Relaxed point defects in KYO2 (P63/mmc)

Each is one defect in a periodic cell, named by the atoms that it adds and removes. Nearby atoms may have rearranged, and its site needn't be the most stable one. Unless it was free, the lattice is the bulk crystal's, which may come from another functional.

One O vacancy (K18O35Y18, charge +2), loosely relaxed in r2SCAN:
71
Lattice="10.3545 0 0 5.1772 8.9672 0 0 0 12.4228" pbc="T T T"
Y 10.356 5.981 0.011
Y 8.633 8.964 0.01
Y 12.078 8.964 0.011
O 3.448 3.983 1.146
O 6.91 3.982 1.147
O 5.179 6.979 1.148
O 1.72 0.999 1.151
O 5.178 0.995 1.16
O 8.638 1 1.151
O 10.356 3.976 1.151
O 8.63 6.974 1.161
O 12.082 6.974 1.161
K 3.47 1.976 3.05
K 6.885 1.976 3.048
K 10.356 1.991 3.075
K 5.179 4.98 3.067
K 8.635 5.004 3.05
K 12.076 5.004 3.051
K 6.927 7.962 3.052
K 10.356 7.97 3.109
K 13.785 7.962 3.05
O 3.477 3.999 5.021
O 6.884 3.997 5.026
O 5.18 6.947 5.028
O 1.669 1.033 5.148
O 5.18 1.003 5.102
O 8.688 1.031 5.145
O 10.358 3.914 5.147
O 8.628 6.97 5.103
O 12.088 6.971 5.102
Y 1.881 3.079 6.058
Y 8.484 3.073 6.06
Y 5.178 8.797 6.058
Y 5.175 2.979 6.241
Y 6.916 5.982 6.242
Y 10.359 5.98 6.232
Y 13.796 5.979 6.242
Y 8.635 8.965 6.23
Y 12.077 8.963 6.232
O 3.41 2.025 7.345
O 6.947 2.027 7.342
O 8.624 4.928 7.344
O 12.09 4.926 7.348
O 5.18 4.981 7.337
O 6.855 7.99 7.342
O 13.858 7.989 7.343
O 10.356 7.969 7.372
K 5.179 0.999 9.349
K 3.462 3.99 9.344
K 6.897 3.99 9.345
K 5.179 6.964 9.344
K 1.807 0.949 9.407
K 8.549 0.95 9.404
K 10.355 4.076 9.409
K 8.628 6.973 9.351
K 12.085 6.973 9.35
O 10.354 1.99 11.197
O 3.452 1.983 11.261
O 6.903 1.983 11.261
O 5.178 4.98 11.27
O 8.635 4.985 11.262
O 12.074 4.984 11.262
O 6.91 7.973 11.261
O 10.355 7.97 11.271
O 13.799 7.974 11.261
Y 1.73 2.99 12.421
Y 5.178 2.988 12.415
Y 8.627 2.99 12.42
Y 3.453 5.978 12.414
Y 6.903 5.977 12.414
Y 5.178 8.961 12.421

One O vacancy (K18O35Y18, charge +1, atomic moments summing to 0.5 μB), relaxed in r2SCAN:
71
Lattice="10.3545 0 0 5.1772 8.9672 0 0 0 12.4228" pbc="T T T"
Y 0.001 0 0
Y 1.726 2.988 0
Y 8.631 2.988 0
Y 10.356 5.981 0.004
Y 8.633 8.965 0.004
Y 12.079 8.965 0.004
O 1.727 0.996 1.153
O 5.179 0.996 1.154
O 8.631 0.996 1.153
O 3.45 3.983 1.151
O 6.908 3.983 1.151
O 10.356 3.984 1.153
O 5.179 6.978 1.151
O 8.631 6.974 1.154
O 12.082 6.974 1.154
K 3.462 1.979 3.072
K 6.895 1.979 3.073
K 10.356 1.991 3.087
K 5.179 4.981 3.075
K 8.636 4.995 3.072
K 12.076 4.995 3.072
K 6.92 7.968 3.072
K 10.356 7.97 3.104
K 13.791 7.968 3.073
O 3.457 3.986 5.041
O 6.9 3.984 5.038
O 5.177 6.97 5.038
O 1.692 1.017 5.105
O 5.179 0.998 5.075
O 8.665 1.016 5.104
O 10.357 3.944 5.105
O 8.629 6.973 5.074
O 12.084 6.973 5.075
Y 1.819 3.041 6.124
Y 8.539 3.041 6.124
Y 5.179 8.861 6.123
Y 5.179 2.981 6.223
Y 6.912 5.982 6.223
Y 10.357 5.98 6.218
Y 13.801 5.981 6.223
Y 8.633 8.965 6.218
Y 12.08 8.965 6.218
O 3.441 2.008 7.347
O 6.917 2.008 7.347
O 5.18 4.981 7.34
O 8.62 4.962 7.344
O 12.09 4.962 7.347
O 6.883 7.971 7.344
O 13.828 7.972 7.347
O 10.356 7.969 7.364
K 5.179 1 9.334
K 3.455 3.986 9.33
K 6.902 3.986 9.33
K 5.179 6.971 9.33
K 8.628 6.973 9.335
K 12.086 6.972 9.334
K 1.779 0.966 9.375
K 8.578 0.966 9.375
K 10.356 4.045 9.375
O 10.355 1.991 11.249
O 3.453 1.989 11.27
O 6.903 1.989 11.27
O 5.178 4.981 11.27
O 8.631 4.983 11.269
O 12.079 4.983 11.27
O 6.906 7.97 11.269
O 10.355 7.97 11.269
O 13.804 7.97 11.27
Y 5.179 2.99 12.419
Y 3.455 5.976 12.419
Y 6.903 5.976 12.419

One Y vacancy (K18O36Y17, charge -3), relaxed in r2SCAN:
71
Lattice="10.3545 0 0 5.1772 8.9672 0 0 0 12.4228" pbc="T T T"
Y 3.376 0 -0.001
Y 6.98 0 0
Y 1.688 2.922 0
Y 8.669 2.922 0
Y 5.178 2.989 0.006
Y 6.865 6.046 -0.001
Y 13.843 6.046 0
O 5.177 1.01 1.135
O 3.464 3.978 1.135
O 6.891 3.979 1.135
O 10.355 3.987 1.215
O 8.63 6.975 1.215
O 12.08 6.974 1.216
O 1.976 1.14 1.292
O 8.38 1.14 1.292
O 5.178 6.686 1.291
K 10.354 1.892 2.954
K 8.597 4.963 3.049
K 12.113 4.963 3.049
K 6.816 8.021 2.955
K 10.355 8.008 3.049
K 13.893 8.02 2.954
K 3.522 2.033 3.09
K 6.833 2.033 3.088
K 5.177 4.9 3.089
O 1.728 0.998 5.076
O 5.178 1.004 5.093
O 8.628 0.998 5.076
O 3.459 3.982 5.093
O 6.897 3.982 5.093
O 10.355 3.978 5.053
O 5.178 6.973 5.076
O 8.624 6.978 5.053
O 12.087 6.979 5.054
Y 0 0 6.209
Y 3.444 0 6.209
Y 6.911 0.001 6.209
Y 1.723 2.982 6.209
Y 8.633 2.982 6.209
Y 3.455 5.985 6.209
Y 6.9 5.985 6.208
Y 10.355 5.978 6.168
Y 5.178 2.989 6.251
O 10.355 1.994 7.343
O 8.635 4.985 7.327
O 12.074 4.985 7.327
O 6.904 7.97 7.343
O 10.355 7.963 7.326
O 13.805 7.97 7.343
O 3.446 1.989 7.367
O 6.91 1.99 7.368
O 5.178 4.989 7.366
K 10.355 4.067 9.331
K 8.7 6.934 9.332
K 12.01 6.934 9.33
K 5.178 0.96 9.372
K 3.42 4.004 9.37
K 6.936 4.004 9.372
K 1.64 0.947 9.466
K 8.717 0.947 9.467
K 5.178 7.075 9.466
O 10.355 2.282 11.129
O 7.153 7.827 11.128
O 13.556 7.826 11.128
O 3.451 1.993 11.206
O 6.902 1.992 11.207
O 5.176 4.981 11.207
O 8.642 4.989 11.285
O 12.069 4.989 11.285
O 10.355 7.957 11.285
Y 10.355 5.977 12.416

One Y vacancy (K18O36Y17, charge -2, atomic moments summing to 0.8 μB), relaxed in r2SCAN:
71
Lattice="10.3545 0 0 5.1772 8.9672 0 0 0 12.4228" pbc="T T T"
Y 6.954 0.003 0.004
Y 5.177 2.989 0.002
Y 3.48 6.02 0.006
Y 6.877 6.022 0.001
O 5.174 1.004 1.137
O 3.456 3.977 1.138
O 6.895 3.979 1.141
O 10.356 3.987 1.196
O 8.63 6.976 1.195
O 12.082 6.976 1.197
O 1.961 1.132 1.284
O 8.388 1.136 1.289
O 5.178 6.695 1.29
K 10.352 1.914 2.989
K 6.833 8.007 2.99
K 13.876 8.011 2.989
K 3.512 2.028 3.112
K 6.838 2.029 3.112
K 5.176 4.905 3.112
K 8.604 4.967 3.068
K 12.104 4.968 3.068
K 10.355 7.998 3.068
O 10.356 3.976 5.048
O 8.622 6.98 5.048
O 12.089 6.98 5.049
O 1.728 0.998 5.069
O 5.177 1.006 5.088
O 8.628 0.997 5.07
O 3.46 3.979 5.089
O 6.896 3.981 5.089
O 5.178 6.973 5.071
Y 0.001 0.001 6.209
Y 3.445 0 6.21
Y 6.91 0.001 6.208
Y 1.723 2.984 6.21
Y 8.632 2.983 6.209
Y 3.455 5.983 6.208
Y 6.901 5.984 6.209
Y 10.355 5.978 6.163
Y 5.179 2.989 6.257
O 10.355 1.994 7.349
O 8.637 4.986 7.331
O 12.073 4.988 7.332
O 6.904 7.97 7.35
O 10.356 7.961 7.332
O 13.805 7.97 7.35
O 3.444 1.988 7.371
O 6.912 1.988 7.373
O 5.178 4.991 7.372
K 10.356 4.062 9.308
K 8.695 6.938 9.308
K 12.022 6.94 9.309
K 1.655 0.956 9.431
K 5.178 0.968 9.352
K 8.699 0.959 9.432
K 3.428 4 9.352
K 6.928 4 9.353
K 5.18 7.054 9.432
O 10.354 2.272 11.13
O 7.144 7.831 11.131
O 13.571 7.835 11.135
O 3.45 1.992 11.224
O 6.902 1.991 11.225
O 5.176 4.981 11.225
O 8.637 4.988 11.28
O 12.077 4.991 11.281
O 10.359 7.962 11.282
Y 8.656 2.945 12.42
Y 12.051 2.949 12.415
Y 10.355 5.978 12.419
Y 8.58 8.963 12.416

One interstitial O atom (K18O37Y18, charge -2), loosely relaxed in r2SCAN:
73
Lattice="10.3545 0 0 5.1772 8.9672 0 0 0 12.4228" pbc="T T T"
Y 0.013 0.015 0.527
O 1.97 1.138 1.047
O 5.197 1.009 1.138
O 8.419 1.142 1.057
O 3.47 4.002 1.138
O 6.925 4.002 1.136
O 10.372 4.044 1.115
O 5.197 6.728 1.058
O 8.684 6.967 1.114
O 12.064 6.97 1.12
O 0.021 0.021 2.573
K 3.428 1.977 3.078
K 6.951 1.988 3.081
K 5.195 5.026 3.08
K 8.644 4.995 3.082
K 12.109 4.99 3.082
K 10.372 7.993 3.082
K 10.356 2.262 3.172
K 7.125 7.842 3.17
K 13.614 7.86 3.173
O 1.816 1.049 5.14
O 5.202 0.998 5.077
O 8.582 1.052 5.138
O 3.465 4.005 5.078
O 6.939 4.005 5.079
O 10.379 4.04 5.148
O 5.201 6.906 5.135
O 8.688 6.969 5.146
O 12.07 6.969 5.146
Y 0.02 0.012 6.061
Y 5.2 3.002 6.2
Y 3.474 0.022 6.26
Y 6.927 0.022 6.26
Y 1.756 2.999 6.26
Y 8.645 3 6.261
Y 3.481 5.988 6.26
Y 6.92 5.989 6.26
Y 10.38 5.992 6.282
O 3.496 2.018 7.391
O 6.906 2.019 7.392
O 10.378 1.985 7.357
O 5.201 4.971 7.39
O 8.639 4.989 7.421
O 12.116 4.988 7.422
O 6.909 7.995 7.356
O 10.378 7.999 7.42
O 13.846 7.994 7.359
K 5.198 1.03 9.317
K 3.49 3.99 9.318
K 6.906 3.991 9.321
K 10.376 3.983 9.334
K 8.637 6.997 9.334
K 12.117 6.997 9.335
K 1.683 0.972 9.381
K 8.715 0.974 9.385
K 5.2 7.065 9.384
O 3.505 2.029 11.181
O 6.884 2.027 11.183
O 5.193 4.956 11.186
O 8.656 4.999 11.196
O 12.093 4.999 11.195
O 10.376 7.978 11.194
O 10.374 2.039 11.3
O 6.958 7.964 11.29
O 13.799 7.97 11.3
Y 3.471 0.021 12.364
Y 6.92 0.02 12.368
Y 1.75 3 12.369
Y 5.195 3.002 12.409
Y 8.64 3 12.368
Y 3.474 5.99 12.37
Y 6.916 5.989 12.366
Y 10.377 5.994 12.372

One interstitial O atom (K18O37Y18, charge -1, atomic moments summing to 0.9 μB), loosely relaxed in r2SCAN:
73
Lattice="10.3545 0 0 5.1772 8.9672 0 0 0 12.4228" pbc="T T T"
Y 10.352 -0.001 0.187
O 5.168 0.991 1.141
O 1.899 1.097 1.106
O 8.436 1.072 1.086
O 3.442 3.982 1.14
O 10.35 4.019 1.126
O 5.146 6.773 1.086
O 8.654 6.956 1.126
O 12.061 6.965 1.129
O 6.898 3.984 1.154
O 0.299 0.176 2.301
K 3.4 1.964 3.104
K 6.899 1.993 3.09
K 5.174 4.981 3.09
K 8.648 4.995 3.101
K 12.125 5.022 3.097
K 10.41 7.991 3.097
K 13.831 7.987 3.111
K 10.278 2.316 3.21
K 7.142 7.747 3.209
O 1.796 1.04 5.145
O 5.206 1.01 5.077
O 8.642 1.044 5.105
O 3.477 4.008 5.078
O 6.949 4.015 5.078
O 10.394 4.054 5.15
O 5.223 6.966 5.106
O 8.706 6.978 5.149
O 12.111 6.995 5.093
Y 0.045 0.029 6.172
Y 6.943 0.027 6.232
Y 5.21 3.01 6.21
Y 3.492 6.003 6.232
Y 3.49 0.028 6.258
Y 1.768 3.013 6.258
Y 8.658 3.014 6.26
Y 6.938 5.995 6.26
Y 10.403 6.008 6.275
O 3.503 2.024 7.395
O 6.927 2.02 7.379
O 10.384 2.009 7.386
O 5.211 4.992 7.379
O 8.657 5 7.416
O 12.135 5.007 7.412
O 6.93 7.992 7.386
O 10.402 8.01 7.411
O 13.847 7.997 7.368
K 5.195 1.024 9.321
K 3.483 3.99 9.32
K 6.903 3.988 9.329
K 10.365 3.985 9.339
K 8.632 6.987 9.338
K 12.106 6.991 9.333
K 1.707 0.988 9.363
K 8.669 0.988 9.353
K 5.188 7.016 9.353
O 3.46 1.999 11.225
O 6.873 2.01 11.216
O 5.175 4.949 11.217
O 8.623 4.98 11.231
O 12.065 4.97 11.225
O 10.336 7.965 11.224
O 10.347 1.984 11.308
O 6.89 7.971 11.307
O 13.801 7.969 11.289
Y 6.892 0.002 12.391
Y 5.165 2.982 12.416
Y 8.606 2.981 12.403
Y 12.08 2.997 12.398
Y 3.447 5.97 12.391
Y 6.884 5.964 12.402
Y 10.346 5.975 12.394
Y 8.635 8.965 12.396

One interstitial Y atom (K18O36Y19, charge +3), loosely relaxed in r2SCAN:
73
Lattice="10.3545 0 0 5.1772 8.9672 0 0 0 12.4228" pbc="T T T"
Y 3.389 0.058 0.029
Y 12.025 3.053 0.018
Y 6.845 6.044 0.029
Y 13.746 6.03 0.021
Y 10.304 0.059 0.067
O 5.14 1.113 1.077
O 3.437 4.018 1.099
O 6.808 4.002 1.079
O 8.551 1.071 1.157
O 10.307 4.069 1.194
O 12.006 7.016 1.189
O 1.691 0.838 1.453
O 5.327 7.13 1.456
O 8.392 7.138 1.49
K 6.884 2.037 3.107
K 3.468 2.091 3.106
K 10.242 2.091 3.107
K 8.112 4.642 3.102
K 12.475 4.749 3.107
K 5.115 4.958 3.106
K 10.259 6.071 3.11
Y 6.862 8.02 3.107
K 13.685 8.05 3.107
K 10.416 8.641 3.103
O 8.393 7.139 4.722
O 1.694 0.843 4.766
O 5.331 7.13 4.755
O 10.31 4.068 5.02
O 12.009 7.011 5.024
O 5.143 1.109 5.133
O 8.554 1.068 5.058
O 3.44 4.015 5.113
O 6.812 4 5.128
Y 10.309 0.055 6.149
Y 3.395 0.054 6.185
Y 6.865 0.069 6.234
Y 8.571 3.033 6.235
Y 12.028 3.049 6.195
Y 6.851 6.039 6.181
Y 13.747 6.024 6.195
Y 5.139 3.041 6.289
Y 10.339 6.009 6.251
O 3.332 2.015 7.325
O 10.347 2.027 7.288
O 12.039 5.032 7.319
O 5.121 5.117 7.325
O 8.588 5.084 7.309
O 6.852 8.025 7.287
O 10.273 7.993 7.307
O 13.797 7.994 7.284
O 6.882 2.032 7.417
K 1.661 1.021 9.314
K 5.094 1.021 9.317
K 8.626 1.023 9.317
K 3.397 4.043 9.316
K 10.301 4.014 9.317
K 6.864 4.087 9.316
K 12.053 7.045 9.319
K 5.148 7.058 9.316
K 8.544 7.052 9.319
O 6.878 2.035 11.217
O 3.325 2.016 11.307
O 10.347 2.029 11.346
O 12.035 5.035 11.319
O 5.117 5.121 11.308
O 8.584 5.085 11.327
O 6.846 8.031 11.347
O 10.27 7.997 11.33
O 13.796 7.997 11.351
Y 5.132 3.043 12.341
Y 6.864 0.072 12.401
Y 8.57 3.032 12.4
Y 10.333 6.015 12.389

One interstitial Y atom (K18O36Y19, charge +2, atomic moments summing to 0.7 μB), loosely relaxed in r2SCAN:
73
Lattice="10.3545 0 0 5.1772 8.9672 0 0 0 12.4228" pbc="T T T"
Y 3.388 0.073 0.027
Y 10.303 0.059 0.035
Y 12.023 3.026 0.016
Y 6.83 6.035 0.018
Y 13.766 6.045 0.018
O 5.144 1.114 1.073
O 8.546 1.069 1.15
O 3.436 4.018 1.082
O 6.808 3.997 1.074
O 10.303 4.071 1.19
O 12.004 7.015 1.186
O 1.657 0.959 1.283
O 5.188 7.087 1.264
O 8.412 7.116 1.467
K 10.278 2.04 3.105
K 3.447 2.058 3.106
K 6.872 2.059 3.105
K 8.153 4.583 3.105
K 12.491 4.727 3.106
K 5.126 5.01 3.105
K 10.271 6.07 3.105
Y 7.103 7.918 3.105
K 13.757 8.04 3.107
K 10.541 8.642 3.107
O 8.413 7.118 4.745
O 1.656 0.963 4.936
O 5.189 7.086 4.948
O 10.303 4.071 5.021
O 12.003 7.016 5.025
O 5.145 1.116 5.139
O 8.546 1.071 5.062
O 3.438 4.021 5.131
O 6.808 3.998 5.136
Y 3.391 0.072 6.187
Y 6.859 0.069 6.244
Y 10.299 0.056 6.178
Y 8.571 3.036 6.242
Y 12.023 3.032 6.198
Y 6.831 6.036 6.194
Y 13.765 6.048 6.195
Y 5.129 3.046 6.293
Y 10.352 6.004 6.272
O 10.321 2.052 7.332
O 12.023 5.04 7.342
O 8.584 5.082 7.317
O 6.861 8.024 7.308
O 10.268 7.998 7.316
O 13.759 8.011 7.335
O 3.341 2.017 7.353
O 6.877 2.036 7.421
O 5.122 5.102 7.357
K 1.657 1.027 9.318
K 5.098 1.023 9.318
K 8.614 1.033 9.318
K 3.385 4.05 9.317
K 10.299 4.02 9.317
K 6.864 4.081 9.317
K 8.545 7.049 9.317
K 12.046 7.041 9.321
K 5.138 7.059 9.317
O 6.875 2.035 11.215
O 3.341 2.016 11.281
O 10.321 2.05 11.302
O 12.022 5.035 11.295
O 5.122 5.1 11.277
O 8.583 5.08 11.318
O 6.86 8.023 11.326
O 10.264 7.998 11.321
O 13.761 8.01 11.304
Y 5.127 3.044 12.343
Y 6.858 0.068 12.39
Y 8.572 3.033 12.393
Y 10.352 6.004 12.362

O in place of one K atom (K17O37Y18, charge +1, atomic moments summing to 1.7 μB), loosely relaxed in r2SCAN:
72
Lattice="10.3545 0 0 5.1772 8.9672 0 0 0 12.4228" pbc="T T T"
Y 5.177 3 0.014
Y 8.634 3.003 0.004
Y 12.055 3.003 0.007
Y 13.801 5.989 0.004
O 1.768 0.977 1.078
O 5.172 0.995 1.129
O 8.585 0.986 1.071
O 3.442 3.994 1.136
O 6.898 3.993 1.139
O 10.348 4.033 1.074
O 5.174 6.986 1.127
O 8.634 6.974 1.125
O 12.07 6.987 1.125
K 3.393 2.028 3.038
K 6.905 7.915 3.042
K 6.988 1.995 3.089
K 8.693 4.881 3.096
K 11.995 4.907 3.095
K 5.155 4.996 3.096
K 10.362 7.976 3.101
K 13.887 8.112 3.096
O 0.689 1.189 4.137
O 1.813 1.015 4.96
O 3.415 4.003 5.05
O 6.885 3.999 5.044
O 5.134 0.989 5.07
O 8.537 0.998 5.118
O 10.34 4.081 5.136
O 5.162 6.989 5.055
O 8.618 7.014 5.077
O 12.057 7.002 5.077
Y 6.87 0.014 6.222
Y 5.157 3.005 6.179
Y 8.623 3.017 6.176
Y 12.046 3.11 6.234
Y 6.885 5.983 6.191
Y 10.328 6.007 6.22
Y 13.794 5.997 6.178
Y 15.438 8.938 6.206
Y 8.682 8.935 6.291
O 3.395 1.998 7.315
O 10.373 1.98 7.283
O 5.153 4.992 7.338
O 6.873 8.014 7.319
O 6.878 2.018 7.354
O 8.601 5 7.367
O 12.076 5.002 7.377
O 10.329 8.007 7.413
O 13.799 7.987 7.358
K 1.695 1.01 9.294
K 5.171 1.05 9.316
K 8.63 1.025 9.311
K 3.451 4 9.311
K 6.883 4.002 9.299
K 10.331 3.986 9.315
K 5.171 6.978 9.31
K 8.594 6.967 9.318
K 12.09 6.981 9.308
O 8.613 4.993 11.245
O 6.899 7.969 11.248
O 10.352 7.987 11.225
O 3.44 2 11.265
O 6.889 2.01 11.257
O 10.351 2.004 11.264
O 5.166 4.981 11.268
O 12.079 4.99 11.254
O 13.801 7.973 11.252
Y 6.892 0.003 12.392
Y 10.351 0.013 12.414
Y 6.899 5.979 12.409
Y 10.345 5.986 12.394
Y 8.634 8.955 12.395

O in place of one K atom (K17O37Y18, charge -1), loosely relaxed in r2SCAN:
72
Lattice="10.3545 0 0 5.1772 8.9672 0 0 0 12.4228" pbc="T T T"
Y 10.357 0.02 0.002
Y 8.646 2.985 0.001
Y 12.069 2.986 0.016
O 8.588 0.976 1.037
O 1.767 0.978 1.064
O 5.181 0.997 1.127
O 3.454 3.988 1.14
O 6.91 3.989 1.131
O 10.357 4.035 1.064
O 5.181 6.983 1.131
O 8.634 6.981 1.128
O 12.08 6.984 1.125
K 3.359 1.982 3.092
K 7.017 1.984 3.051
K 8.721 4.876 3.081
K 12.025 4.907 3.09
K 5.184 4.988 3.079
K 10.363 7.977 3.111
K 6.852 8.109 3.083
K 13.853 8.077 3.052
O 9.51 1.493 4.426
O 3.464 3.992 5.037
O 6.914 3.978 5.018
O 5.175 6.987 5.018
O 8.352 0.84 5.076
O 1.853 0.984 5.122
O 5.177 0.974 5.092
O 10.408 4.103 5.123
O 8.641 6.981 5.071
O 12.062 6.984 5.091
Y 0.03 0.028 6.11
Y 8.671 2.999 6.104
Y 3.448 0.003 6.237
Y 1.736 2.992 6.157
Y 5.189 2.981 6.193
Y 6.906 5.98 6.168
Y 10.357 5.977 6.238
Y 13.805 5.99 6.193
Y 11.995 8.917 6.327
O 10.329 1.979 7.305
O 8.612 4.95 7.331
O 5.192 4.989 7.329
O 6.867 7.97 7.332
O 3.468 2.016 7.379
O 6.905 2.003 7.359
O 12.108 4.982 7.379
O 13.817 7.966 7.358
O 10.346 7.968 7.451
K 1.713 1.008 9.291
K 5.17 1.032 9.332
K 8.644 1.006 9.282
K 3.466 3.995 9.3
K 6.909 3.983 9.286
K 10.356 3.97 9.293
K 5.177 6.982 9.287
K 8.601 6.96 9.309
K 12.105 6.952 9.331
O 3.457 2.008 11.243
O 6.894 2.011 11.235
O 10.36 1.997 11.239
O 8.62 4.989 11.233
O 12.094 4.984 11.243
O 6.902 7.965 11.234
O 10.349 7.971 11.215
O 13.813 7.957 11.236
O 5.18 4.987 11.259
Y 3.455 0.004 12.389
Y 6.9 0.003 12.375
Y 5.178 2.991 12.409
Y 6.909 5.985 12.409
Y 10.356 5.983 12.388
Y 13.806 5.981 12.413

O in place of one K atom (K17O37Y18, charge -3), loosely relaxed in r2SCAN:
72
Lattice="10.3545 0 0 5.1772 8.9672 0 0 0 12.4228" pbc="T T T"
Y 3.464 5.96 0.008
Y 8.762 2.897 0.838
O 8.586 0.741 1.074
O 1.766 0.955 1.086
O 5.15 0.953 1.107
O 3.485 3.967 1.142
O 10.542 4.135 1.093
O 5.197 6.943 1.137
O 8.64 7.002 1.11
O 12.091 6.958 1.112
O 6.83 4.014 1.161
K 6.554 1.923 3.082
K 3.23 2.009 3.111
O 8.86 2.822 3.055
K 12.041 4.906 3.105
K 5.173 4.988 3.11
K 8.609 5.288 3.081
K 10.41 7.942 3.111
K 6.787 8.108 3.113
K 13.846 8.073 3.104
O 6.854 4.002 5.039
O 8.607 0.728 5.131
O 5.166 0.95 5.097
O 1.771 0.953 5.133
O 3.496 3.96 5.078
O 10.561 4.126 5.113
O 5.209 6.935 5.084
O 8.652 6.988 5.093
O 12.101 6.952 5.103
Y 8.79 2.88 5.194
Y 3.474 5.953 6.205
Y 1.747 2.967 6.252
Y 5.237 2.952 6.271
Y 6.953 5.925 6.266
Y 10.373 5.963 6.313
Y 5.198 8.941 6.264
Y 8.641 8.944 6.251
Y 12.092 8.943 6.312
O 10.446 1.933 7.331
O 6.787 1.889 7.429
O 3.471 1.979 7.408
O 5.206 4.951 7.401
O 12.135 4.964 7.437
O 8.652 5.112 7.422
O 6.919 7.939 7.414
O 13.833 7.907 7.442
O 10.358 7.956 7.438
K 1.715 0.99 9.325
K 5.15 0.975 9.324
K 8.644 1.097 9.316
K 7.037 3.897 9.317
K 10.263 3.906 9.318
K 3.488 3.977 9.316
K 5.195 6.925 9.317
K 12.107 6.943 9.318
K 8.626 6.982 9.325
O 3.455 1.991 11.227
O 5.191 4.96 11.232
O 12.128 4.968 11.203
O 6.901 7.946 11.225
O 13.827 7.91 11.197
O 10.348 7.961 11.197
O 6.821 1.922 11.252
O 8.639 5.059 11.267
O 10.385 1.969 11.367
Y 10.368 5.969 12.329
Y 12.084 8.945 12.327
Y 1.737 2.976 12.407
Y 5.218 2.964 12.367
Y 6.933 5.934 12.374
Y 5.182 8.947 12.395
Y 8.627 8.955 12.387

O in place of one K atom (K17O37Y18, charge -2, atomic moments summing to 0.8 μB), loosely relaxed in r2SCAN:
72
Lattice="10.3545 0 0 5.1772 8.9672 0 0 0 12.4228" pbc="T T T"
Y 1.727 2.974 -0.001
Y 3.454 5.965 0.007
Y 8.701 2.936 0.336
O 8.578 0.841 1.057
O 1.772 0.957 1.064
O 5.165 0.965 1.12
O 3.462 3.966 1.143
O 10.454 4.091 1.057
O 5.191 6.958 1.142
O 8.64 6.984 1.119
O 12.079 6.963 1.118
O 6.862 3.998 1.168
K 6.814 1.923 3.105
K 3.291 1.974 3.106
K 11.983 4.853 3.106
K 5.153 4.984 3.102
K 8.63 5.076 3.104
K 10.378 7.944 3.108
K 6.826 8.102 3.107
K 13.856 8.098 3.105
O 9.192 2.654 3.197
O 6.851 4.005 5.038
O 1.774 0.957 5.149
O 5.166 0.963 5.09
O 3.469 3.966 5.062
O 5.192 6.953 5.065
O 8.642 6.984 5.091
O 12.082 6.963 5.094
O 8.578 0.816 5.157
O 10.475 4.105 5.16
Y 8.706 2.932 5.829
Y 1.74 2.979 6.216
Y 5.206 2.97 6.227
Y 6.924 5.946 6.229
Y 3.456 5.963 6.203
Y 5.183 8.944 6.217
Y 8.633 8.953 6.25
Y 10.367 5.973 6.283
Y 12.082 8.944 6.282
O 6.92 1.992 7.328
O 10.343 1.989 7.293
O 8.629 4.95 7.328
O 3.472 1.989 7.408
O 5.189 4.963 7.377
O 12.122 4.976 7.421
O 6.907 7.938 7.408
O 13.822 7.919 7.419
O 10.347 7.966 7.449
K 1.714 0.992 9.312
K 5.2 1.013 9.318
K 8.645 1.053 9.307
K 6.982 3.929 9.309
K 10.305 3.928 9.308
K 3.477 3.984 9.315
K 5.181 6.937 9.315
K 8.618 6.933 9.317
K 12.107 6.948 9.32
O 3.466 1.991 11.229
O 12.117 4.971 11.22
O 6.902 7.941 11.229
O 13.821 7.926 11.219
O 10.346 7.964 11.193
O 6.92 1.995 11.301
O 10.342 1.987 11.321
O 8.625 4.948 11.3
O 5.187 4.963 11.258
Y 5.201 2.969 12.406
Y 6.921 5.949 12.405
Y 10.363 5.968 12.356
Y 12.083 8.946 12.357
Y 5.18 8.954 12.421
Y 8.63 8.954 12.386

O in place of one Y atom (K18O37Y17, charge +1, atomic moments summing to 1.7 μB), loosely relaxed in r2SCAN:
72
Lattice="10.3545 0 0 5.1772 8.9672 0 0 0 12.4228" pbc="T T T"
Y 1.662 2.875 0.001
Y 8.621 2.963 0.02
Y 3.335 5.771 0.002
Y 10.332 5.959 0.007
Y 6.855 0.018 0.107
O 5.038 7.198 0.937
O 6.853 4.039 1.127
O 10.352 3.961 1.147
O 8.582 6.947 1.126
O 12.102 6.928 1.138
O 5.19 0.977 1.169
O 3.457 3.971 1.176
O 1.95 1.074 1.268
O 8.372 1.148 1.331
K 10.352 1.929 3.078
K 12.056 4.942 3.135
K 8.616 4.958 3.096
K 6.894 8.023 3.088
K 10.33 7.96 3.138
K 13.777 8.03 3.116
K 3.495 2.014 3.166
K 6.826 2.054 3.204
K 5.168 4.975 3.164
O 10.354 3.975 5.047
O 5.167 6.98 5.025
O 8.622 6.982 5.039
O 12.09 6.982 5.047
O 1.731 0.991 5.068
O 5.18 0.995 5.092
O 8.621 0.988 5.068
O 3.466 3.989 5.073
O 6.88 3.991 5.062
Y 6.906 0.001 6.225
Y 10.356 0.004 6.211
Y 1.721 2.982 6.211
Y 8.627 2.986 6.198
Y 6.902 5.982 6.196
Y 10.354 5.975 6.169
Y 13.806 5.981 6.21
Y 8.628 8.966 6.224
Y 5.177 2.987 6.252
O 8.626 4.983 7.332
O 3.442 1.988 7.376
O 6.912 1.989 7.386
O 10.347 1.995 7.357
O 5.177 4.994 7.375
O 12.076 4.995 7.352
O 6.899 7.962 7.355
O 10.37 7.952 7.362
O 13.814 7.965 7.399
K 8.718 6.939 9.222
K 1.674 0.97 9.345
K 5.165 0.974 9.328
K 8.681 1.015 9.338
K 3.431 3.946 9.291
K 6.907 3.958 9.283
K 10.349 4.037 9.26
K 5.241 6.979 9.303
K 12.077 6.959 9.258
O 7.155 7.83 11.092
O 10.315 2.228 11.153
O 6.901 1.935 11.299
O 3.438 1.976 11.276
O 5.13 4.981 11.285
O 8.605 4.981 11.257
O 12.065 4.975 11.252
O 10.426 7.95 11.294
O 14.097 7.957 11.502
Y 6.944 5.943 12.32
Y 5.172 2.964 12.42
O 4.836 8.271 12.398
Y 8.616 8.95 12.41
